Relaxed crystal structures

LaZn3Al (I-4m2), relaxed in r2SCAN:
{"group": "I-4m2", "cell": {"a": 4.283, "c": 10.685}, "sites": [["La", "2a", 0, 0, 0], ["Zn", "4e", 0, 0, 0.3833], ["Al", "2c", 0, 0.5, 0.25], ["Zn", "2d", 0, 0.5, 0.75]]}

LaCu2Al3 (P6/mmm), relaxed in PBEsol:
{"group": "P6/mmm", "cell": {"a": 5.425, "c": 4.074}, "sites": [["La", "1a", 0, 0, 0], ["Cu", "2c", "1/3", "2/3", 0], ["Al", "3g", 0.5, 0, 0.5]]}

LaAu2Al (Fm-3m), relaxed in r2SCAN:
{"group": "Fm-3m", "cell": {"a": 7.063}, "sites": [["La", "4a", 0, 0, 0], ["Al", "4b", 0.5, 0.5, 0.5], ["Au", "8c", 0.25, 0.25, 0.25]]}

LaAgAl3 (I4mm), relaxed in r2SCAN:
{"group": "I4mm", "cell": {"a": 4.351, "c": 11.137}, "sites": [["La", "2a", 0, 0, 0], ["Ag", "2a", 0, 0, 0.6352], ["Al", "2a", 0, 0, 0.4061], ["Al", "4b", 0, 0.5, 0.2621]]}
